Relaxed structures from a DFT study of Pt on Al's site paired with one Al vacancy in Pt2Al3 (P-3m1)

They can include metastable forms and reference structures, such as a clean host or a free molecule. Learned potentials proposed many of the starting structures, and made any amorphous part.

A periodic cell (Al79Pt55), relaxed in r2SCAN:
134
Lattice="12.636 0 0 -6.318 10.9431 0 0 0 15.5747" pbc="T T T"
Al 8.425 -0.001 0.045
Pt 0.029 2.447 0.874
Pt 4.185 2.447 0.874
Pt 8.425 2.431 0.857
Pt 2.107 6.046 0.874
Pt -2.127 6.091 0.875
Pt 6.341 6.091 0.875
Pt -4.211 9.7 0.875
Pt 0.001 9.726 0.857
Pt 4.213 9.726 0.857
Al 2.107 1.159 1.79
Al 6.283 1.236 1.814
Al 10.568 1.236 1.814
Al -0.047 4.89 1.79
Al 4.261 4.89 1.79
Al 8.425 4.867 1.843
Al -2.109 8.508 1.843
Al 2.107 8.468 1.814
Al 6.323 8.508 1.843
Pt 2.107 3.646 2.594
Al 8.425 2.426 3.346
Al 0.005 9.728 3.346
Al 4.209 9.728 3.346
Al -0.047 2.403 3.399
Al 4.261 2.403 3.399
Al -2.068 6.057 3.375
Al 2.107 6.133 3.399
Al 6.282 6.057 3.375
Al -4.211 9.768 3.375
Pt 2.107 1.247 4.315
Pt 6.341 1.202 4.314
Pt 10.509 1.202 4.314
Pt 0.029 4.846 4.315
Pt 4.185 4.846 4.315
Pt 8.425 4.862 4.332
Pt -2.105 8.51 4.332
Pt 2.107 8.536 4.314
Pt 6.319 8.51 4.332
Al -4.211 7.295 5.144
Al 0.01 0.009 5.191
Al 4.203 0.009 5.191
Al -2.091 3.65 5.191
Al 6.305 3.65 5.191
Al 0.005 7.281 5.191
Al 4.209 7.281 5.191
Al 2.107 10.942 5.22
Pt -0.004 2.428 6.058
Pt 4.218 2.428 6.058
Pt 8.425 2.428 6.056
Pt -2.107 6.079 6.058
Pt 2.107 6.084 6.058
Pt 6.32 6.079 6.058
Pt -4.211 9.725 6.058
Pt 0.004 9.728 6.056
Pt 4.21 9.728 6.056
Al 6.287 1.233 7.013
Al 10.563 1.233 7.014
Al 2.107 1.284 6.996
Al 0.06 4.828 6.996
Al 4.153 4.828 6.996
Al 8.425 4.858 7.023
Al -2.102 8.512 7.023
Al 2.107 8.474 7.013
Al 6.316 8.512 7.023
Al 8.425 2.421 8.547
Al -2.083 6.065 8.543
Al 6.296 6.065 8.543
Al 0.01 9.731 8.547
Al 4.204 9.731 8.547
Al -4.211 9.752 8.543
Al 0.006 2.434 8.55
Al 4.208 2.434 8.55
Al 2.107 6.073 8.55
Pt 2.107 1.218 9.514
Pt 6.319 1.214 9.516
Pt 10.53 1.215 9.516
Pt 0.003 4.861 9.515
Pt 4.21 4.861 9.515
Pt 8.425 4.862 9.512
Pt -2.105 8.51 9.512
Pt 2.107 8.511 9.516
Pt 6.319 8.51 9.512
Al 0.002 0 10.382
Al 4.212 0 10.382
Al -2.103 3.647 10.382
Al 2.107 3.647 10.382
Al 6.317 3.647 10.382
Al -4.211 7.294 10.366
Al 0.002 7.293 10.382
Al 4.212 7.293 10.382
Al 2.107 10.942 10.398
Pt 0.003 2.432 11.249
Pt 4.21 2.432 11.249
Pt -2.106 6.079 11.248
Pt 2.107 6.076 11.249
Pt 6.319 6.079 11.248
Pt -4.211 9.726 11.248
Pt 8.425 2.431 11.252
Pt 0.001 9.726 11.252
Pt 4.213 9.726 11.252
Al 2.107 1.22 12.214
Al 6.296 1.228 12.221
Al 10.553 1.228 12.221
Al 0.006 4.86 12.214
Al 4.208 4.86 12.214
Al 8.425 4.873 12.217
Al -2.114 8.505 12.217
Al 2.107 8.484 12.221
Al 6.328 8.505 12.217
Al 8.425 2.435 13.741
Al -0.002 9.724 13.741
Al 4.216 9.724 13.741
Al 0.061 2.465 13.768
Al 4.153 2.465 13.768
Al 2.107 6.009 13.768
Al -2.073 6.06 13.75
Al 6.287 6.06 13.75
Al -4.211 9.763 13.75
Pt 2.107 1.209 14.706
Pt 6.32 1.214 14.706
Pt 10.53 1.214 14.706
Pt -0.004 4.865 14.706
Pt 4.218 4.865 14.706
Pt 8.425 4.866 14.707
Pt -2.108 8.509 14.707
Pt 2.107 8.512 14.706
Pt 6.322 8.509 14.707
Al -4.211 7.294 15.544
Al 0.005 0.012 15.573
Al 4.209 0.012 15.573
Al -2.091 3.644 15.573
Al 6.305 3.644 15.573
Al 0.011 7.284 15.573
Al 4.203 7.284 15.573

A periodic cell (Al79Pt55), relaxed in r2SCAN:
134
Lattice="12.636 0 0 -6.318 10.9431 0 0 0 15.5747" pbc="T T T"
Al -0.003 0.003 0.004
Al 4.213 0.01 0.005
Al -2.103 3.641 0.004
Al 0.011 7.288 0.005
Al 2.106 10.941 0.024
Al 6.277 3.679 0.13
Al 4.22 7.241 0.13
Pt 6.377 6.112 0.836
Pt 0.024 2.444 0.887
Pt 4.203 2.382 0.875
Pt 8.422 2.433 0.853
Pt -2.113 6.085 0.863
Pt 2.061 6.094 0.875
Pt -4.209 9.716 0.863
Pt -0.001 9.725 0.858
Pt 4.213 9.722 0.853
Al 2.121 1.138 1.825
Al 6.316 1.21 1.83
Al 10.547 1.224 1.825
Al -0.058 4.912 1.825
Al 8.409 4.884 1.842
Al -2.111 8.506 1.84
Al 2.102 8.509 1.83
Al 6.33 8.485 1.842
Pt 2.183 3.69 2.611
Al 8.431 2.434 3.348
Al 6.155 5.983 3.306
Al 4.219 9.73 3.348
Al -0.012 2.423 3.405
Al 4.302 2.466 3.382
Al -2.082 6.054 3.375
Al 2.182 6.138 3.382
Al 0 9.725 3.355
Al -4.22 9.757 3.375
Pt 2.117 1.248 4.321
Pt 6.347 1.204 4.32
Pt 10.52 1.208 4.312
Pt 0.035 4.854 4.32
Pt 8.417 4.856 4.324
Pt -2.113 8.505 4.327
Pt 2.111 8.54 4.32
Pt 6.31 8.506 4.324
Pt 4.149 4.825 4.394
Al 8.407 7.284 5.121
Al 0.018 0.005 5.186
Al 4.208 0.002 5.174
Al 8.431 0.002 5.22
Al 6.301 3.646 5.199
Al -2.091 3.658 5.186
Al 0.001 7.288 5.174
Al 4.204 7.279 5.199
Pt 6.307 6.071 6.033
Pt -0.002 2.429 6.061
Pt 4.219 2.401 6.066
Pt 8.43 2.429 6.057
Pt -2.112 6.087 6.059
Pt 2.085 6.098 6.066
Pt -4.207 9.716 6.059
Pt 0.003 9.727 6.057
Pt 4.214 9.731 6.057
Al 6.294 1.228 7.017
Al 10.565 1.234 7.012
Al 2.106 1.274 6.998
Al 0.052 4.832 6.998
Al 4.143 4.822 6.992
Al 8.422 4.864 7.014
Al -2.1 8.513 7.021
Al 2.107 8.481 7.017
Al 6.32 8.506 7.014
Al 0.011 2.436 8.549
Al 8.427 2.424 8.544
Al -2.086 6.067 8.542
Al 6.292 6.062 8.529
Al -4.211 9.748 8.542
Al 0.007 9.729 8.548
Al 4.209 9.731 8.544
Al 4.206 2.434 8.551
Al 2.106 6.07 8.551
Pt 2.107 1.216 9.516
Pt 6.32 1.214 9.518
Pt 10.533 1.216 9.514
Pt 0.002 4.861 9.516
Pt 4.21 4.86 9.515
Pt 8.422 4.863 9.506
Pt -2.102 8.511 9.512
Pt 2.107 8.511 9.518
Pt 6.318 8.506 9.506
Al 4.214 0.001 10.381
Al 8.426 -0.001 10.379
Al -2.106 3.647 10.379
Al 2.108 3.647 10.393
Al 6.316 3.648 10.374
Al 0.003 7.294 10.381
Al 4.213 7.291 10.374
Al 8.423 7.293 10.365
Al -6.317 10.94 10.378
Pt -0.001 2.429 11.244
Pt 8.425 2.429 11.249
Pt -2.106 6.081 11.241
Pt 6.319 6.078 11.245
Pt -4.209 9.724 11.241
Pt 4.212 9.726 11.249
Pt 4.215 2.432 11.251
Pt 2.109 6.079 11.251
Pt 0.004 9.728 11.258
Al 2.111 1.216 12.21
Al 6.312 1.22 12.219
Al 10.534 1.216 12.214
Al 0.004 4.865 12.21
Al 4.216 4.864 12.225
Al 8.424 4.867 12.208
Al -2.107 8.509 12.213
Al 2.109 8.501 12.219
Al 6.322 8.507 12.208
Al 0.002 2.431 13.738
Al 8.414 2.447 13.743
Al -2.106 6.074 13.737
Al 6.314 6.075 13.746
Al -4.215 9.727 13.737
Al 4.222 9.708 13.743
Al 4.22 2.451 13.754
Al 2.128 6.073 13.754
Al 0.002 9.726 13.751
Pt 2.093 1.216 14.704
Pt 6.319 1.229 14.711
Pt 10.529 1.213 14.704
Pt -0.005 4.849 14.704
Pt 4.224 4.869 14.713
Pt 8.439 4.857 14.698
Pt -2.107 8.509 14.709
Pt 2.119 8.503 14.711
Pt 6.321 8.524 14.698
Al 2.148 3.67 15.541
Al 8.42 7.291 15.568

A periodic cell (Al79Pt55), relaxed in r2SCAN:
134
Lattice="12.636 0 0 -6.318 10.9431 0 0 0 15.5747" pbc="T T T"
Al 4.2 0.004 0.012
Al 8.438 0.004 0.012
Al 6.319 3.644 0.003
Al -4.211 7.309 0.018
Al 0.001 7.287 0.032
Al 4.213 7.309 0.018
Pt 0.001 2.429 0.612
Pt 4.216 2.441 0.877
Pt 8.422 2.441 0.877
Pt -2.097 6.063 0.87
Pt 2.099 6.063 0.87
Pt 6.319 6.067 0.886
Pt -4.214 9.746 0.866
Pt 0.001 9.729 0.867
Pt 4.216 9.746 0.866
Al 1.914 1.233 1.847
Al 6.319 1.221 1.831
Al 10.725 1.233 1.847
Al 4.205 4.857 1.842
Al 8.433 4.857 1.842
Al -2.136 8.529 1.814
Al 2.138 8.53 1.814
Al 6.319 8.591 1.808
Al 0.001 4.676 1.867
Pt 0.001 2.407 3.279
Al 4.215 2.406 3.348
Al 8.424 2.406 3.348
Al -2.091 6.103 3.347
Al 2.093 6.103 3.347
Al -4.195 9.721 3.347
Al 4.197 9.721 3.347
Al 6.319 6.099 3.362
Al 0.001 9.719 3.35
Pt 6.319 1.21 4.325
Pt 4.193 4.854 4.332
Pt 8.445 4.854 4.332
Pt -2.105 8.511 4.319
Pt 2.107 8.511 4.319
Pt 6.319 8.533 4.325
Pt 2.224 1.146 4.371
Pt 10.414 1.147 4.371
Pt 0.001 4.988 4.373
Al -2.047 3.61 5.037
Al 2.049 3.61 5.037
Al 0.001 0.065 5.058
Al 6.319 3.65 5.181
Al 0.001 7.313 5.21
Al 4.217 7.293 5.19
Al 8.422 7.293 5.19
Al -2.086 10.93 5.213
Al 2.089 10.93 5.213
Pt 6.319 6.08 6.049
Pt 0.001 2.433 6.089
Pt 4.217 2.445 6.071
Pt 8.421 2.445 6.071
Pt -2.12 6.075 6.072
Pt 2.122 6.075 6.072
Pt -4.22 9.712 6.07
Pt 0.001 9.724 6.065
Pt 4.223 9.712 6.07
Al 2.095 1.221 7.028
Al 6.319 1.232 7.022
Al 10.543 1.221 7.028
Al 0.001 4.848 7.03
Al 4.205 4.857 7.021
Al 8.433 4.857 7.021
Al -2.119 8.502 7.021
Al 2.121 8.502 7.021
Al 6.319 8.523 7.02
Al 6.319 6.081 8.544
Al 0.001 2.432 8.555
Al 4.211 2.431 8.553
Al 8.427 2.431 8.553
Al -2.103 6.078 8.553
Al 2.105 6.078 8.553
Al -4.211 9.728 8.554
Al 0.001 9.725 8.552
Al 4.213 9.728 8.554
Pt 2.113 1.214 9.525
Pt 6.319 1.214 9.517
Pt 10.525 1.214 9.525
Pt 0.001 4.868 9.524
Pt 4.216 4.865 9.516
Pt 8.422 4.865 9.517
Pt -2.102 8.513 9.518
Pt 2.104 8.513 9.518
Pt 6.319 8.51 9.52
Al 4.213 -0.001 10.385
Al 8.425 -0.001 10.385
Al -2.105 3.647 10.388
Al 2.107 3.647 10.388
Al 6.319 3.65 10.382
Al -4.213 7.297 10.385
Al 0.001 7.296 10.4
Al 4.215 7.297 10.385
Al -6.317 10.942 10.373
Pt 0.001 2.427 11.238
Pt 4.218 2.435 11.247
Pt 8.42 2.435 11.247
Pt -2.113 6.082 11.242
Pt 2.115 6.082 11.242
Pt 6.319 6.083 11.251
Pt -4.213 9.723 11.253
Pt 0.001 9.73 11.251
Pt 4.215 9.723 11.253
Al 2.119 1.205 12.215
Al 6.319 1.221 12.222
Al 10.519 1.205 12.215
Al 0.001 4.856 12.21
Al 4.221 4.863 12.22
Al 8.417 4.863 12.22
Al -2.121 8.521 12.222
Al 2.123 8.521 12.222
Al 6.319 8.521 12.226
Al 0.001 2.347 13.709
Al -2.102 6.089 13.736
Al 2.104 6.089 13.736
Al 0.001 9.722 13.744
Al 4.197 2.414 13.751
Al 8.441 2.414 13.752
Al 6.319 6.123 13.756
Al -4.261 9.758 13.774
Al 4.263 9.758 13.775
Pt 2.146 1.206 14.692
Pt 6.319 1.216 14.709
Pt 10.492 1.206 14.692
Pt 0.001 4.914 14.675
Pt 4.223 4.873 14.701
Pt 8.415 4.873 14.701
Pt -2.094 8.502 14.704
Pt 2.096 8.503 14.704
Pt 6.319 8.508 14.712
Al 2.116 3.649 15.531
Al 10.522 3.649 15.531

A periodic cell (Al79Pt55), relaxed in r2SCAN:
134
Lattice="12.636 0 0 -6.318 10.9431 0 0 0 15.5747" pbc="T T T"
Al 4.217 0.001 0.008
Al 8.424 0.001 0.039
Al 10.529 3.643 0.007
Al 0.004 7.296 0.004
Al 4.212 7.294 0.007
Al 6.316 10.942 0.019
Pt 4.208 9.724 0.847
Pt 0.005 2.436 0.882
Pt 4.211 2.438 0.891
Pt 8.421 2.43 0.86
Pt -2.118 6.084 0.861
Pt 2.109 6.067 0.891
Pt 6.331 6.08 0.868
Pt -4.208 9.71 0.856
Pt 0.004 9.728 0.857
Al 2.125 1.124 1.818
Al 6.318 1.221 1.839
Al 10.515 1.222 1.831
Al -0.076 4.916 1.827
Al 4.295 4.911 1.833
Al 8.422 4.864 1.848
Al -2.103 8.506 1.842
Al 2.101 8.504 1.833
Al 6.323 8.487 1.841
Pt 2.111 3.633 2.619
Al 4.219 9.724 3.345
Al -0.066 2.395 3.409
Al 4.335 2.446 3.444
Al 8.374 2.465 3.385
Al 6.296 5.992 3.412
Al -2.105 6.055 3.385
Al 2.137 6.131 3.43
Al -4.214 9.754 3.372
Al -0.003 9.751 3.366
Pt 2.095 1.24 4.306
Pt 6.343 1.191 4.327
Pt 10.52 1.188 4.308
Pt 0.018 4.849 4.317
Pt 4.178 4.851 4.331
Pt 8.445 4.871 4.331
Pt -2.111 8.508 4.325
Pt 2.11 8.538 4.318
Pt 6.32 8.526 4.317
Al 0.012 0.006 5.219
Al 4.21 0.023 5.197
Al 8.419 0.005 5.231
Al -2.1 3.65 5.205
Al 0.005 7.284 5.183
Al 4.218 7.278 5.201
Al 8.414 7.285 5.164
Pt -0.01 2.424 6.065
Pt 8.442 2.422 6.053
Pt 4.21 2.452 6.056
Pt -2.093 6.093 6.073
Pt 2.098 6.087 6.077
Pt 6.314 6.069 6.052
Pt -4.205 9.726 6.055
Pt 0.002 9.712 6.066
Pt 4.209 9.726 6.06
Al 10.535 1.244 7.008
Al 2.136 1.309 6.984
Al 6.286 1.313 6.98
Al 0.054 4.832 7.006
Al 4.21 4.82 6.981
Al 8.369 4.823 6.993
Al -2.096 8.515 7.029
Al 2.101 8.472 7.022
Al 6.317 8.471 7.006
Al 0.008 2.428 8.546
Al 4.209 2.445 8.542
Al 8.421 2.424 8.537
Al -2.101 6.057 8.542
Al 6.302 6.057 8.535
Al 4.213 9.73 8.542
Al -4.218 9.756 8.534
Al 0.008 9.752 8.542
Al 2.119 6.061 8.553
Pt 2.11 1.22 9.512
Pt 6.316 1.222 9.506
Pt 10.531 1.214 9.517
Pt 0.003 4.858 9.522
Pt 4.214 4.863 9.521
Pt 8.423 4.859 9.507
Pt -2.107 8.514 9.516
Pt 2.108 8.511 9.521
Pt 6.32 8.507 9.505
Al 0.002 -0.001 10.371
Al 4.214 0.003 10.369
Al 8.423 0.001 10.367
Al 2.108 3.647 10.39
Al 6.319 3.647 10.388
Al 10.53 3.646 10.371
Al -4.211 7.293 10.356
Al 0.001 7.295 10.358
Al 4.214 7.294 10.371
Pt 0.001 2.429 11.25
Pt 4.213 2.431 11.247
Pt -2.106 6.079 11.244
Pt 6.321 6.08 11.242
Pt -4.212 9.726 11.242
Pt 8.425 2.429 11.251
Pt 2.107 6.08 11.252
Pt 0.002 9.729 11.252
Pt 4.214 9.727 11.253
Al 2.108 1.213 12.205
Al 6.315 1.217 12.209
Al 10.534 1.217 12.21
Al 0 4.865 12.209
Al 4.215 4.864 12.209
Al 8.426 4.867 12.207
Al -2.107 8.509 12.207
Al 2.105 8.506 12.211
Al 6.323 8.507 12.205
Al -0.003 2.426 13.74
Al 4.217 2.429 13.741
Al 8.425 2.438 13.743
Al -2.108 6.08 13.737
Al 2.108 6.085 13.743
Al 6.322 6.08 13.738
Al -4.212 9.723 13.734
Al -0.007 9.724 13.742
Al 4.222 9.721 13.74
Pt 2.108 1.213 14.71
Pt 6.316 1.216 14.708
Pt 10.532 1.214 14.705
Pt 0.001 4.864 14.711
Pt 4.214 4.863 14.715
Pt 8.426 4.866 14.709
Pt -2.107 8.508 14.705
Pt 2.105 8.509 14.705
Pt 6.324 8.506 14.706
Al 2.108 3.644 15.485
Al 6.32 3.644 15.567
Al 8.424 7.292 15.568

A periodic cell (Al79Pt55), relaxed in r2SCAN:
134
Lattice="12.636 0 0 -6.318 10.9431 0 0 0 15.5747" pbc="T T T"
Al 4.229 0.004 0.013
Al 2.101 3.647 -0.001
Al 6.329 3.646 0.006
Pt -0.004 0.013 0.397
Pt 4.21 2.434 0.87
Pt 8.428 2.428 0.872
Pt -0.056 2.64 0.874
Pt -2.099 6.057 0.865
Pt 2.117 6.085 0.882
Pt 6.306 6.081 0.886
Pt -4.061 9.624 0.877
Pt 4.059 9.623 0.895
Pt 0 9.72 0.87
Al 1.946 1.201 1.761
Al 6.349 1.242 1.817
Al 10.602 1.21 1.769
Al 8.466 4.825 1.805
Al -0.029 4.914 1.836
Al 4.221 4.859 1.837
Al -2.06 8.439 1.831
Al 6.314 8.619 1.793
Al 2.059 8.483 1.856
Al 4.185 2.409 3.336
Al 8.451 2.424 3.34
Al 6.335 6.097 3.346
Al -0.022 2.49 3.352
Al -2.115 6.066 3.362
Al 2.105 6.07 3.369
Al -4.17 9.715 3.35
Al -0.009 9.738 3.359
Al 4.177 9.721 3.364
Pt 2.088 1.217 4.287
Pt 6.318 1.217 4.322
Pt 10.534 1.215 4.305
Pt 4.211 4.861 4.331
Pt 8.426 4.862 4.323
Pt -2.095 8.502 4.343
Pt 6.321 8.521 4.306
Pt -0.002 4.883 4.353
Pt 2.09 8.506 4.355
Al -0.003 0.003 5.163
Al 4.206 0.003 5.179
Al 8.424 0.003 5.185
Al 2.104 3.647 5.183
Al 6.319 3.647 5.163
Al 10.528 3.648 5.205
Al -4.213 7.295 5.184
Al -0.002 7.298 5.211
Al 4.215 7.296 5.177
Pt 4.205 2.428 6.046
Pt 8.425 2.43 6.05
Pt -4.214 9.731 6.05
Pt -0.001 2.43 6.051
Pt -2.112 6.079 6.067
Pt 2.111 6.079 6.071
Pt 6.319 6.084 6.051
Pt -0.003 9.735 6.068
Pt 4.213 9.729 6.056
Al 2.1 1.215 7.008
Al 6.317 1.22 7.016
Al 10.533 1.214 7.016
Al 0.001 4.861 7.029
Al 4.214 4.864 7.019
Al 8.421 4.863 7.019
Al -2.111 8.514 7.025
Al 2.11 8.515 7.03
Al 6.317 8.516 7.014
Al 4.208 2.429 8.544
Al 8.427 2.43 8.548
Al 6.319 6.083 8.548
Al 0.001 2.43 8.552
Al -2.108 6.079 8.556
Al 2.11 6.079 8.557
Al -4.212 9.731 8.55
Al -0.001 9.732 8.554
Al 4.215 9.73 8.557
Pt 2.106 1.216 9.509
Pt 6.318 1.219 9.508
Pt 10.532 1.216 9.516
Pt 0.002 4.863 9.518
Pt 4.215 4.864 9.509
Pt 8.422 4.863 9.512
Pt -2.107 8.512 9.514
Pt 2.111 8.514 9.519
Pt 6.318 8.512 9.513
Al 0.001 0.002 10.384
Al 4.211 0.001 10.399
Al 8.429 0.004 10.391
Al -2.105 3.646 10.371
Al 2.106 3.646 10.388
Al 6.32 3.648 10.38
Al 0.001 7.295 10.402
Al 4.216 7.298 10.39
Al 8.423 7.294 10.388
Pt 4.217 2.436 11.234
Pt 8.422 2.437 11.241
Pt -2.109 6.074 11.24
Pt 2.11 6.077 11.238
Pt 6.32 6.073 11.243
Pt -4.217 9.726 11.248
Pt 0.004 9.732 11.233
Pt 0 2.431 11.254
Pt 4.219 9.735 11.264
Al 2.098 1.225 12.21
Al 6.335 1.23 12.216
Al 10.525 1.234 12.223
Al -0.005 4.849 12.219
Al 4.215 4.867 12.219
Al 8.429 4.857 12.222
Al -2.115 8.498 12.212
Al 2.13 8.517 12.221
Al 6.312 8.497 12.22
Al 4.191 2.415 13.736
Al 2.071 6.068 13.742
Al 0.001 9.72 13.725
Al -0.034 2.402 13.793
Al 8.495 2.454 13.769
Al -2.097 6.025 13.758
Al 6.352 6.072 13.756
Al -4.263 9.752 13.762
Al 4.285 9.807 13.796
Pt 2.145 1.216 14.675
Pt 6.307 1.211 14.691
Pt 10.512 1.247 14.695
Pt 0.007 4.878 14.684
Pt 4.21 4.86 14.7
Pt 8.433 4.86 14.708
Pt -2.087 8.514 14.671
Pt 2.092 8.503 14.685
Pt 6.329 8.468 14.693
Al 8.415 0.012 15.55
Al -0.003 7.286 15.535
Al 4.211 7.278 15.53
Al 8.44 7.264 15.566

A periodic cell (Al79Pt55), relaxed in r2SCAN:
134
Lattice="12.636 0 0 -6.318 10.9431 0 0 0 15.5747" pbc="T T T"
Al 2.106 10.941 0.029
Al 6.267 3.679 0.121
Al 4.215 7.232 0.121
Pt 6.39 6.119 0.84
Pt 4.18 2.405 0.854
Pt 8.423 2.431 0.86
Pt 0.043 2.455 0.866
Pt -2.119 6.093 0.869
Pt 2.068 6.062 0.855
Pt -4.205 9.706 0.869
Pt 0 9.725 0.863
Pt 4.212 9.724 0.86
Al 2.117 1.161 1.783
Al 6.284 1.227 1.813
Al 10.572 1.238 1.81
Al -0.041 4.898 1.784
Al 8.413 4.875 1.838
Al -2.102 8.511 1.836
Al 2.1 8.473 1.813
Al 6.324 8.493 1.838
Pt 2.179 3.688 2.537
Al 8.432 2.428 3.345
Al 4.325 2.499 3.337
Al 6.206 6.013 3.299
Al 2.222 6.141 3.338
Al 4.214 9.733 3.345
Al -0.03 2.413 3.36
Al -2.103 6.074 3.358
Al -4.214 9.729 3.358
Al 0.009 9.731 3.351
Pt 2.113 1.22 4.305
Pt 6.332 1.217 4.322
Pt 10.532 1.215 4.32
Pt 0.009 4.865 4.305
Pt 8.426 4.86 4.33
Pt -2.108 8.508 4.333
Pt 2.115 8.52 4.323
Pt 6.317 8.512 4.33
Pt 4.207 4.859 4.397
Al 8.413 7.287 5.132
Al 4.215 0 5.165
Al 8.43 0.002 5.191
Al 2.108 3.647 5.245
Al 6.322 3.648 5.188
Al -2.101 3.656 5.176
Al 0.003 7.295 5.166
Al 4.216 7.296 5.188
Al -6.307 10.941 5.176
Pt 6.318 6.078 6.045
Pt 0.002 2.432 6.051
Pt 4.213 2.408 6.057
Pt 8.43 2.428 6.057
Pt -2.106 6.085 6.059
Pt 2.087 6.09 6.057
Pt -4.206 9.723 6.059
Pt 0.009 9.73 6.053
Pt 4.213 9.731 6.057
Al 2.109 1.208 7.02
Al 6.321 1.212 7.025
Al 10.533 1.216 7.023
Al -0.004 4.868 7.02
Al 4.204 4.857 7.016
Al 8.424 4.863 7.017
Al -2.095 8.516 7.019
Al 2.105 8.513 7.025
Al 6.319 8.509 7.017
Al 6.31 6.073 8.544
Al 0.002 2.431 8.55
Al 4.216 2.428 8.555
Al 8.426 2.428 8.552
Al -2.102 6.078 8.551
Al 2.106 6.082 8.555
Al -4.209 9.728 8.55
Al 0.005 9.728 8.554
Al 4.211 9.728 8.552
Pt 2.107 1.212 9.513
Pt 6.322 1.213 9.521
Pt 10.53 1.214 9.516
Pt -0.001 4.863 9.514
Pt 4.212 4.862 9.514
Pt 8.421 4.865 9.51
Pt -2.104 8.511 9.511
Pt 2.107 8.513 9.521
Pt 6.319 8.506 9.51
Al 4.214 0 10.391
Al 8.426 0 10.401
Al -2.106 3.647 10.388
Al 2.108 3.647 10.371
Al 6.316 3.648 10.387
Al 0.002 7.294 10.391
Al 4.212 7.291 10.387
Al 8.421 7.292 10.392
Al -6.317 10.94 10.388
Pt 0.001 2.431 11.24
Pt 4.21 2.433 11.248
Pt 8.425 2.432 11.249
Pt -2.105 6.081 11.244
Pt 2.108 6.075 11.248
Pt -4.209 9.725 11.244
Pt 4.214 9.725 11.249
Pt 6.31 6.073 11.257
Pt 0.003 9.727 11.257
Al 2.108 1.224 12.21
Al 6.298 1.228 12.226
Al 10.548 1.224 12.222
Al 0.01 4.858 12.21
Al 4.198 4.854 12.234
Al 8.421 4.872 12.218
Al -2.109 8.508 12.221
Al 2.108 8.485 12.226
Al 6.325 8.502 12.218
Al 8.415 2.444 13.742
Al -2.076 6.056 13.747
Al 4.22 9.711 13.742
Al -4.216 9.762 13.747
Al 0.053 2.461 13.756
Al 4.161 2.472 13.772
Al 2.117 6.013 13.772
Al 6.269 6.049 13.765
Al 0.006 9.729 13.751
Pt 2.096 1.21 14.691
Pt 6.325 1.229 14.709
Pt 10.526 1.212 14.705
Pt -0.008 4.855 14.691
Pt 4.207 4.859 14.717
Pt 8.437 4.855 14.699
Pt -2.105 8.51 14.708
Pt 2.122 8.508 14.709
Pt 6.319 8.524 14.699
Al 8.422 7.292 15.543
Al 0.002 0.011 15.566
Al 4.211 0.025 15.569
Al -2.094 3.641 15.566
Al 0.023 7.279 15.569
